Relaxed structures: SrPbF6

In SrPbF6, every F atom was replaced by H or Cl. Each began in the structure of SrPbF6, and the atoms and the lattice relaxed within its symmetry.

SrPbF6 (R-3), relaxed in optPBE-vdW (VASP):
{"group": "R-3", "cell": {"a": 7.284, "c": 7.41}, "sites": [["F", "18f", 0.0568, 0.2425, 0.6874], ["Pb", "3b", 0, 0, 0.5], ["Sr", "3a", 0, 0, 0]]}

SrPbF6 (R-3), relaxed in LDA (SIESTA):
{"group": "R-3", "cell": {"a": 6.976, "c": 7.169}, "sites": [["F", "18f", 0.0474, 0.2433, 0.6962], ["Pb", "3b", 0, 0, 0.5], ["Sr", "3a", 0, 0, 0]]}

SrPbH6 (R-3), relaxed in PBEsol (VASP):
{"group": "R-3", "cell": {"a": 6.892, "c": 6.628}, "sites": [["H", "18f", 0.075, 0.249, 0.687], ["Pb", "3b", 0, 0, 0.5], ["Sr", "3a", 0, 0, 0]]}

SrPbCl6 (R-3), relaxed in PBEsol (VASP):
{"group": "R-3", "cell": {"a": 10.9, "c": 7.393}, "sites": [["Cl", "18f", 0.0352, 0.2002, 0.711], ["Pb", "3b", 0, 0, 0.5], ["Sr", "3a", 0, 0, 0]]}

SrPbCl6 (R-3), relaxed in optPBE-vdW (VASP):
{"group": "R-3", "cell": {"a": 10.456, "c": 7.65}, "sites": [["Cl", "18f", 0.0275, 0.2074, 0.7106], ["Pb", "3b", 0, 0, 0.5], ["Sr", "3a", 0, 0, 0]]}
